Relaxed structures: Fm-3m Au(111) on P63/mmc Ti3AlC2(0001)

13 cells of Au(111) on 12 of Ti3AlC2(0001), with [3-41] along [1-100]; the film is strained by +1.4% and +1.4% in the plane and −1.9% along its normal. The learned potential PET-MAD placed the film on the substrate, for up to three pairs of terminations. DFT then relaxed up to 6 Å on each side of the interface, with the rest of the substrate held and the rest of the film rigid, and the same atoms of each slab alone.

The interface (Al24Au65C48Ti72), relaxed in r2SCAN+rVV10:
209
Lattice="0 10.6242 0 -9.2008 -5.3121 0 0 0 43.2" pbc="T T F"
Al -7.664 -2.658 7.586
Al -9.197 -0.002 7.586
Al -6.13 -0.002 7.586
Al -3.063 -0.002 7.586
Al -7.664 2.654 7.586
Al -4.597 2.655 7.586
Al -1.53 2.655 7.586
Al -9.197 5.311 7.586
Al -6.13 5.311 7.586
Al -3.063 5.311 7.586
Al -4.597 7.967 7.586
Al -1.53 7.967 7.586
Ti -6.135 -3.542 9.825
Ti -7.669 -0.886 9.825
Ti -4.602 -0.886 9.825
Ti -1.535 -0.886 9.825
Ti -6.135 1.77 9.825
Ti -3.068 1.77 9.825
Ti -0.001 1.77 9.825
Ti -7.669 4.426 9.825
Ti -4.602 4.426 9.825
Ti -1.535 4.426 9.825
Ti -3.068 7.082 9.825
Ti -0.001 7.082 9.825
C -7.668 -4.428 10.913
C -6.135 -1.772 10.913
C -3.068 -1.772 10.913
C -7.668 0.884 10.913
C -4.601 0.884 10.913
C -1.534 0.884 10.913
C -6.135 3.54 10.913
C -3.068 3.54 10.913
C -0.001 3.54 10.913
C -4.601 6.196 10.913
C -1.534 6.196 10.913
C -0.001 8.852 10.913
Ti -7.669 -2.656 12.194
Ti -4.602 -2.656 12.194
Ti -6.136 0 12.194
Ti -3.069 0 12.194
Ti -0.002 0 12.194
Ti -7.669 2.656 12.194
Ti -4.602 2.656 12.194
Ti -1.535 2.656 12.194
Ti -6.136 5.312 12.194
Ti -3.069 5.312 12.194
Ti -0.002 5.312 12.194
Ti -1.535 7.968 12.194
C -6.134 -3.541 13.482
C -7.667 -0.885 13.482
C -4.6 -0.885 13.482
C -1.534 -0.885 13.482
C -6.134 1.771 13.482
C -3.067 1.771 13.482
C 0 1.771 13.482
C -7.667 4.427 13.482
C -4.6 4.427 13.482
C -1.534 4.427 13.482
C -3.067 7.083 13.482
C 0 7.083 13.482
Ti -7.667 -4.427 14.561
Ti -6.134 -1.771 14.561
Ti -3.067 -1.771 14.561
Ti -7.667 0.885 14.561
Ti -4.6 0.885 14.561
Ti -1.534 0.885 14.561
Ti -6.134 3.541 14.561
Ti -3.067 3.541 14.561
Ti 0 3.541 14.561
Ti -4.6 6.197 14.561
Ti -1.534 6.197 14.561
Ti 0 8.854 14.561
Al -7.667 -2.656 16.841
Al -4.6 -2.656 16.841
Al -6.134 0 16.841
Al -3.067 0 16.841
Al 0 0 16.841
Al -7.667 2.656 16.841
Al -4.6 2.656 16.841
Al -1.534 2.656 16.841
Al -6.134 5.312 16.841
Al -3.067 5.312 16.841
Al 0 5.312 16.841
Al -1.534 7.968 16.841
Ti -7.667 -4.427 19.122
Ti -6.134 -1.771 19.122
Ti -3.067 -1.771 19.122
Ti -7.667 0.885 19.122
Ti -4.6 0.885 19.122
Ti -1.534 0.885 19.122
Ti -6.134 3.541 19.122
Ti -3.067 3.541 19.122
Ti 0 3.541 19.122
Ti -4.6 6.197 19.122
Ti -1.534 6.197 19.122
Ti 0 8.854 19.122
C -6.136 -3.538 20.195
C -7.67 -0.885 20.195
C -4.6 -0.882 20.198
C -1.537 -0.885 20.2
C -6.135 1.77 20.195
C -3.069 1.771 20.198
C -0.003 1.771 20.198
C -7.671 4.426 20.195
C -4.604 4.429 20.194
C -1.538 4.427 20.197
C -3.07 7.086 20.198
C -0.005 7.082 20.196
Ti -7.672 -2.656 21.477
Ti -4.596 -2.644 21.489
Ti -6.129 0.003 21.485
Ti -3.07 -0.002 21.49
Ti -7.668 2.653 21.477
Ti -4.607 2.656 21.479
Ti -1.533 2.657 21.479
Ti -9.199 5.31 21.479
Ti -6.141 5.314 21.473
Ti -3.068 5.319 21.483
Ti -0.008 5.305 21.479
Ti -1.54 7.963 21.487
C -6.12 -1.758 22.775
C -3.065 -1.768 22.807
C -7.66 0.873 22.77
C -4.599 0.893 22.786
C -1.53 0.88 22.792
C -9.193 3.524 22.784
C -6.141 3.536 22.763
C -3.074 3.548 22.779
C -0.006 3.534 22.776
C -7.669 6.19 22.77
C -4.6 6.213 22.773
C -1.546 6.187 22.784
Ti -6.143 -3.527 23.823
Ti -7.666 -0.9 23.832
Ti -9.19 1.737 23.823
Ti -3.055 1.797 23.826
Ti -4.624 4.45 23.812
Ti -1.498 9.736 23.833
Ti -9.191 -3.546 23.86
Ti -4.603 -0.859 23.894
Ti -6.143 1.775 23.862
Ti -7.655 4.418 23.858
Ti -1.546 4.42 23.869
Ti -3.083 7.083 23.888
Au -4.779 -2.595 25.971
Au -6.37 0.048 26.03
Au -1.524 2.55 26.029
Au -7.891 2.583 26.02
Au -3.255 5.159 26.007
Au -9.146 5.275 26.005
Au -7.704 -2.663 26.059
Au -9.166 -0.386 26.073
Au -5.228 3.209 26.106
Au -6.33 5.607 26.069
Au -1.377 7.138 26.114
Au -3.846 1.035 26.209
Au -2.474 -1.142 26.257
Au -6.512 -1.241 28.512
Au -0.944 0.563 28.531
Au -8.539 0.958 28.506
Au -5.796 1.707 28.515
Au -2.992 2.632 28.512
Au -0.145 3.373 28.514
Au -7.9 3.829 28.526
Au -5.059 4.638 28.547
Au -2.157 5.446 28.546
Au -7.277 -4.016 28.559
Au -3.769 -0.371 28.641
Au -4.336 7.382 28.582
Au -1.495 8.303 28.636
Au -8.873 -3.57 30.884
Au -6.042 -2.752 30.884
Au -8.165 -0.709 30.884
Au -5.334 0.108 30.884
Au -2.503 0.925 30.884
Au -7.458 2.151 30.884
Au -4.627 2.969 30.884
Au -1.796 3.786 30.884
Au -6.75 5.012 30.884
Au -3.919 5.829 30.884
Au -1.088 6.646 30.884
Au -3.211 8.689 30.884
Au -0.38 9.507 30.884
Au -7.691 -2.345 33.206
Au -4.86 -1.528 33.206
Au -2.029 -0.71 33.206
Au -6.984 0.516 33.206
Au -4.152 1.333 33.206
Au -1.321 2.15 33.206
Au -9.107 2.559 33.206
Au -6.276 3.376 33.206
Au -3.445 4.193 33.206
Au -0.614 5.011 33.206
Au -8.399 5.419 33.206
Au -5.568 6.236 33.206
Au -2.737 7.054 33.206
Au -7.223 -3.979 35.581
Au -6.515 -1.118 35.581
Au -3.684 -0.301 35.581
Au -0.853 0.516 35.581
Au -8.638 0.925 35.581
Au -5.807 1.742 35.581
Au -2.976 2.559 35.581
Au -0.145 3.377 35.581
Au -7.93 3.785 35.581
Au -5.099 4.603 35.581
Au -2.268 5.42 35.581
Au -4.392 7.463 35.581
Au -1.56 8.28 35.581

The strained slab of Fm-3m Au(111) alone (Au65), relaxed in r2SCAN+rVV10:
65
Lattice="0 10.6242 0 -9.2008 -5.3121 0 0 0 22.4" pbc="T T F"
Au -7.689 -2.362 6.549
Au -4.858 -1.545 6.549
Au -2.028 -0.726 6.549
Au -6.982 0.499 6.549
Au -4.15 1.316 6.55
Au -1.319 2.135 6.55
Au -9.105 2.543 6.549
Au -6.273 3.359 6.549
Au -3.443 4.177 6.55
Au -0.612 4.995 6.549
Au -8.398 5.402 6.549
Au -5.566 6.219 6.549
Au -2.735 7.038 6.549
Au -7.211 -4.001 8.893
Au -6.503 -1.14 8.894
Au -3.672 -0.323 8.894
Au -0.841 0.495 8.894
Au -8.627 0.903 8.893
Au -5.795 1.72 8.894
Au -2.964 2.538 8.894
Au -0.133 3.356 8.893
Au -7.919 3.763 8.893
Au -5.088 4.58 8.894
Au -2.257 5.398 8.894
Au -4.38 7.44 8.894
Au -1.549 8.258 8.893
Au -8.861 -3.595 11.201
Au -6.03 -2.778 11.201
Au -8.153 -0.734 11.201
Au -5.322 0.083 11.201
Au -2.491 0.9 11.201
Au -7.446 2.126 11.201
Au -4.614 2.943 11.201
Au -1.784 3.76 11.201
Au -6.738 4.986 11.201
Au -3.907 5.803 11.201
Au -1.076 6.621 11.201
Au -3.199 8.664 11.201
Au -0.368 9.481 11.201
Au -7.679 -2.37 13.524
Au -4.848 -1.553 13.524
Au -2.017 -0.736 13.524
Au -6.972 0.49 13.524
Au -4.141 1.307 13.524
Au -1.31 2.125 13.524
Au -9.095 2.533 13.524
Au -6.264 3.351 13.524
Au -3.433 4.168 13.524
Au -0.602 4.985 13.524
Au -8.387 5.394 13.524
Au -5.556 6.211 13.524
Au -2.725 7.028 13.524
Au -7.211 -4.004 15.898
Au -6.503 -1.144 15.898
Au -3.672 -0.326 15.898
Au -0.841 0.491 15.898
Au -8.626 0.899 15.898
Au -5.795 1.717 15.898
Au -2.964 2.534 15.898
Au -0.133 3.351 15.898
Au -7.918 3.76 15.898
Au -5.087 4.577 15.898
Au -2.256 5.394 15.898
Au -4.38 7.438 15.898
Au -1.549 8.255 15.898

The interface (Al24Au65C48Ti72), relaxed in r2SCAN+rVV10:
209
Lattice="0 10.6242 0 -9.2008 -5.3121 0 0 0 40.96" pbc="T T F"
Ti -7.669 -4.426 6.572
Ti -6.135 -1.77 6.572
Ti -3.068 -1.77 6.572
Ti -7.669 0.886 6.572
Ti -4.602 0.886 6.572
Ti -1.535 0.886 6.572
Ti -6.135 3.542 6.572
Ti -3.068 3.542 6.572
Ti -0.001 3.542 6.572
Ti -4.602 6.199 6.572
Ti -1.535 6.199 6.572
Ti -0.001 8.854 6.572
C -6.134 -3.541 7.611
C -7.668 -0.885 7.611
C -4.601 -0.885 7.611
C -1.534 -0.885 7.611
C -6.134 1.771 7.611
C -3.067 1.771 7.611
C 0 1.771 7.611
C -7.668 4.427 7.611
C -4.601 4.427 7.611
C -1.534 4.427 7.611
C -3.067 7.083 7.611
C 0 7.083 7.611
Ti -7.669 -2.655 8.929
Ti -4.602 -2.655 8.929
Ti -6.136 0.001 8.929
Ti -3.069 0.001 8.929
Ti -0.002 0.001 8.929
Ti -7.669 2.657 8.929
Ti -4.602 2.657 8.929
Ti -1.535 2.657 8.929
Ti -6.136 5.314 8.929
Ti -3.069 5.313 8.929
Ti -0.002 5.314 8.929
Ti -1.535 7.97 8.929
C -7.666 -4.427 10.207
C -9.2 -1.771 10.207
C -6.133 -1.77 10.207
C -3.066 -1.77 10.207
C -7.666 0.886 10.207
C -4.599 0.886 10.207
C -1.532 0.886 10.207
C -9.2 3.542 10.207
C -6.133 3.542 10.207
C -3.066 3.542 10.207
C -4.599 6.198 10.207
C -1.532 6.198 10.207
Ti -6.134 -3.541 11.279
Ti -7.667 -0.885 11.279
Ti -4.6 -0.885 11.279
Ti -1.534 -0.885 11.279
Ti -6.134 1.771 11.279
Ti -3.067 1.771 11.279
Ti 0 1.771 11.279
Ti -7.667 4.427 11.279
Ti -4.6 4.427 11.279
Ti -1.534 4.427 11.279
Ti -3.067 7.083 11.279
Ti 0 7.083 11.279
Al -7.667 -2.656 13.56
Al -4.6 -2.656 13.56
Al -6.134 0 13.56
Al -3.067 0 13.56
Al 0 0 13.56
Al -7.667 2.656 13.56
Al -4.6 2.656 13.56
Al -1.534 2.656 13.56
Al -6.134 5.312 13.56
Al -3.067 5.312 13.56
Al 0 5.312 13.56
Al -1.534 7.968 13.56
Ti -6.134 -3.541 15.84
Ti -7.667 -0.885 15.84
Ti -4.6 -0.885 15.84
Ti -1.534 -0.885 15.84
Ti -6.134 1.771 15.84
Ti -3.067 1.771 15.84
Ti 0 1.771 15.84
Ti -7.667 4.427 15.84
Ti -4.6 4.427 15.84
Ti -1.534 4.427 15.84
Ti -3.067 7.083 15.84
Ti 0 7.083 15.84
C -7.667 -4.427 16.919
C -6.134 -1.771 16.919
C -3.067 -1.771 16.919
C -7.667 0.885 16.919
C -4.6 0.885 16.919
C -1.534 0.885 16.919
C -6.134 3.541 16.919
C -3.067 3.541 16.919
C 0 3.541 16.919
C -4.6 6.197 16.919
C -1.534 6.197 16.919
C 0 8.854 16.919
Ti -7.666 -2.659 18.21
Ti -9.197 0.003 18.21
Ti -6.131 -0.005 18.209
Ti -3.069 0.001 18.21
Ti -0.004 0 18.208
Ti -7.666 2.654 18.206
Ti -4.599 2.656 18.206
Ti -1.536 2.657 18.209
Ti -6.134 5.312 18.205
Ti -3.063 5.315 18.208
Ti -4.601 7.965 18.211
Ti -1.53 7.968 18.21
C -7.66 -0.888 19.495
C -4.604 -0.889 19.498
C -1.534 -0.881 19.497
C -9.191 1.772 19.499
C -6.129 1.767 19.482
C -3.072 1.777 19.5
C -0.005 1.766 19.494
C -7.669 4.425 19.48
C -4.598 4.43 19.48
C -1.532 4.434 19.492
C -6.138 7.074 19.499
C -3.062 7.079 19.497
Ti -9.2 -1.77 20.561
Ti -6.136 -1.784 20.583
Ti -7.643 0.886 20.572
Ti -4.608 0.887 20.574
Ti -1.542 0.89 20.581
Ti -9.191 3.55 20.57
Ti -6.13 3.541 20.555
Ti -3.074 3.561 20.568
Ti -7.678 6.177 20.57
Ti -4.598 6.185 20.571
Ti -1.522 6.202 20.581
Ti -3.065 8.85 20.567
Al -7.799 -2.736 22.779
Al -9.081 -0.052 22.776
Al -3.16 -0.071 22.801
Al -7.601 2.703 22.777
Al -4.649 2.707 22.781
Al -1.539 2.8 22.777
Al -6.131 5.245 22.781
Al -4.518 7.905 22.794
Al -1.518 8.079 22.797
Al -6.079 -0.215 22.948
Al -2.933 5.467 22.942
Al -0.194 0.039 22.952
Au -7.514 0.992 24.721
Au -3.183 3.606 24.727
Au -7.636 6.032 24.729
Au -4.525 1.089 24.782
Au -9.019 3.383 24.81
Au -4.803 6.132 24.803
Au -6.1 3.536 24.873
Au -7.433 -1.764 25.049
Au -4.676 -1.624 25.048
Au -2.037 -0.368 25.029
Au -2.313 7.252 25.027
Au -0.809 2.09 25.059
Au -0.782 4.961 25.081
Au -6.958 -3.797 27.31
Au -8.487 1.117 27.328
Au -5.667 1.915 27.281
Au -2.776 2.654 27.32
Au -7.713 3.989 27.286
Au -4.884 4.703 27.278
Au -9.129 -1.79 27.416
Au -6.305 -0.887 27.396
Au -3.536 -0.109 27.364
Au -0.599 0.629 27.385
Au -2.134 5.534 27.402
Au -4.173 7.564 27.373
Au -1.333 8.464 27.355
Au -8.667 -3.411 29.677
Au -5.836 -2.594 29.677
Au -7.959 -0.551 29.677
Au -5.128 0.267 29.677
Au -2.297 1.084 29.677
Au -7.251 2.31 29.677
Au -4.42 3.127 29.677
Au -1.589 3.944 29.677
Au -6.544 5.17 29.677
Au -3.713 5.987 29.677
Au -0.882 6.805 29.677
Au -3.005 8.848 29.677
Au -0.174 9.665 29.677
Au -7.485 -2.186 32
Au -4.654 -1.369 32
Au -1.823 -0.552 32
Au -6.778 0.674 32
Au -3.946 1.491 32
Au -1.115 2.309 32
Au -8.901 2.717 32
Au -6.07 3.535 32
Au -3.239 4.352 32
Au -0.408 5.169 32
Au -8.193 5.578 32
Au -5.362 6.395 32
Au -2.531 7.212 32
Au -7.016 -3.82 34.374
Au -9.14 -1.777 34.374
Au -6.309 -0.96 34.374
Au -3.478 -0.142 34.374
Au -0.647 0.675 34.374
Au -8.432 1.083 34.374
Au -5.601 1.901 34.374
Au -2.77 2.718 34.374
Au -7.724 3.944 34.374
Au -4.893 4.761 34.374
Au -2.062 5.578 34.374
Au -4.186 7.621 34.374
Au -1.355 8.439 34.374
